Relaxed surfaces of Ba3Ag4 (Immm)

Miller indices refer to the conventional cell with roughly a = 4.3 Å, b = 21.5 Å, c = 5.0 Å. A slab's termination, or an adsorbate's site, needn't be the most stable one. Unless it was free, the lattice is the bulk crystal's, which may come from another functional.

A (121) slab (16 Ag and 12 Ba atoms), relaxed in r2SCAN+rVV10:
28
Lattice="6.5696 0 0 -0.2007 11.1935 0 0 0 26.6314" pbc="T T F"
Ba 4.8 4.232 8.137
Ag 1.514 3.371 8.17
Ag 3.14 9.866 8.468
Ba 0.032 0.031 8.731
Ag 3.28 1.349 9.047
Ba 1.536 6.959 8.976
Ag 4.833 7.822 9.309
Ag 5.094 2.369 10.984
Ag 0.015 8.921 11.286
Ba 1.786 3.261 11.388
Ba 3.288 10.235 11.765
Ag 0.207 0.37 12.151
Ba 5.046 6.022 12.155
Ag 1.763 6.976 12.395
Ag 1.924 1.336 14.237
Ba 5.21 2.29 14.476
Ag 3.479 7.942 14.481
Ba 0.198 9.271 14.866
Ba 1.901 5.051 15.244
Ag 3.471 10.585 15.346
Ag 5.162 5.943 15.648
Ag 5.423 0.491 17.323
Ag 0.407 6.963 17.584
Ba 2.151 1.353 17.656
Ba 3.654 8.282 17.9
Ag 0.346 9.64 18.163
Ba 5.456 4.08 18.494
Ag 2.172 4.941 18.461

A (110) slab (16 Ag and 12 Ba atoms), relaxed in r2SCAN+rVV10 with the first 14 atoms held:
28
Lattice="4.7853 0 0 -2.3926 10.9367 0 0 0 32.617" pbc="T T F"
Ba 2.393 3.817 12.305
Ag 2.393 7.62 13.105
Ag 0 9.123 13.421
Ag 2.393 0.887 13.989
Ag 0 2.39 14.305
Ba 0 6.193 15.104
Ba 2.393 10.01 15.907
Ba 2.393 2.891 16.71
Ag 2.393 6.694 17.51
Ag 0 8.197 17.826
Ag 0 10.897 18.394
Ag 0 1.464 18.71
Ba 0 5.267 19.509
Ba 2.393 9.084 20.312
Ba 2.393 4.827 8.005
Ag 2.393 8.442 8.836
Ag 0 9.981 9.073
Ag 2.393 1.799 9.607
Ag 0 3.41 9.88
Ba 0 7.093 10.741
Ba 2.393 10.918 11.403
Ba 2.393 1.963 21.087
Ag 2.393 5.676 22.042
Ag 0 7.226 22.323
Ag 0 10.017 22.774
Ag 0 0.548 22.98
Ba 0 4.188 23.907
Ba 2.393 8.3 24.435

A (123) slab (28 Ag and 21 Ba atoms), relaxed in r2SCAN+rVV10:
49
Lattice="11.1953 0 0 3.7374 13.8305 0 0 0 25.4108" pbc="T T F"
Ba 6.029 7.855 8.02
Ag 3.565 1.392 8.154
Ba 7.038 0.301 8.346
Ag 12.666 11.371 8.269
Ba 12.226 4.084 8.452
Ag 4.047 10.541 8.492
Ag 9.618 6.924 8.679
Ba 6.936 12.124 9.399
Ag 4.145 5.513 9.524
Ag 9.885 1.763 9.616
Ba 12.952 8.339 9.819
Ag 1.351 1.077 9.931
Ba 7.847 4.431 9.913
Ag 10.587 11.218 10.087
Ag 5.16 9.547 10.845
Ag 10.711 5.875 11.032
Ba 4.155 2.447 11.121
Ba 13.945 12.441 11.167
Ba 8.755 8.659 11.431
Ag 7.775 1.403 11.46
Ag 2.163 5.187 11.491
Ag 5.985 13.736 12.365
Ba 5.095 6.609 12.533
Ag 11.604 10.068 12.54
Ba 11.078 2.771 12.705
Ag 3.094 9.305 12.871
Ba 9.602 12.764 12.877
Ag 8.712 5.637 13.046
Ag 8.796 0.355 13.919
Ag 3.185 4.139 13.95
Ba 5.942 10.714 13.98
Ba 11.947 6.932 14.244
Ba 6.804 3.095 14.29
Ag 3.986 13.498 14.378
Ag 9.538 9.826 14.566
Ag 4.11 8.155 15.324
Ba 3.113 1.111 15.498
Ag 9.609 4.466 15.479
Ba 12.941 11.034 15.592
Ag 1.075 3.779 15.795
Ag 6.815 0.029 15.886
Ba 7.761 7.249 16.012
Ag 5.079 12.449 16.732
Ag 10.65 8.832 16.919
Ba 9.929 1.458 16.959
Ba 3.922 5.241 17.064
Ag 13.227 8.002 17.142
Ag 7.395 4.15 17.257
Ba 8.668 11.517 17.391

A (143) slab (32 Ag and 24 Ba atoms), relaxed in r2SCAN+rVV10 with the first 21 atoms held:
56
Lattice="11.1953 0 0 -1.692 14.2263 0 0 0 27.8176" pbc="T T F"
Ag 8.913 1.06 11.934
Ba 6.05 2.856 11.976
Ag 6.146 10.081 12.242
Ba 9.386 8.33 12.307
Ag 1.43 6.579 12.372
Ba 1.526 13.804 12.639
Ag 0.355 1.374 12.68
Ag 8.008 5.225 13.382
Ba 5.145 7.021 13.423
Ag 6.933 0.02 13.69
Ag 0.525 10.744 13.82
Ba 8.481 12.495 13.755
Ba 2.313 3.743 14.086
Ag -0.55 5.539 14.128
Ag 7.103 9.39 14.829
Ba 4.24 11.186 14.871
Ag 6.028 4.185 15.137
Ba 9.268 2.434 15.202
Ag 1.312 0.683 15.267
Ba 1.408 7.908 15.533
Ag 9.741 9.704 15.575
Ag 7.687 11.816 7.958
Ba -0.587 9.987 8.222
Ag 2.654 8.41 8.346
Ba 6.176 8.835 8.94
Ag 9.019 7.099 9.257
Ag 8.285 1.834 9.385
Ba 0.111 0.001 9.56
Ag 1.642 12.385 9.617
Ba 3.361 5.425 9.692
Ag 0.527 7.282 9.821
Ba 5.278 13.007 10.249
Ag 8.142 11.126 10.57
Ag 6.955 5.986 10.794
Ba 10.236 4.248 10.921
Ag 2.349 2.459 11.028
Ba 2.522 9.624 11.321
Ag -0.407 11.419 11.263
Ag 6.171 13.53 16.273
Ba 5.074 1.155 16.369
Ag 5.031 8.384 16.572
Ba 8.34 6.626 16.653
Ag 0.523 4.832 16.777
Ag 8.824 13.795 16.871
Ba 0.553 12.065 16.955
Ag 7.033 3.553 17.644
Ba 4.176 5.336 17.843
Ag 4.111 12.417 17.858
Ba 7.433 10.797 17.989
Ag -0.349 9.059 18.157
Ag 9.605 3.89 18.337
Ba 0.997 1.896 18.47
Ag 6.09 7.851 19.092
Ba 3.151 9.507 19.201
Ag 8.72 8.148 19.651
Ba 0.128 6.204 19.862
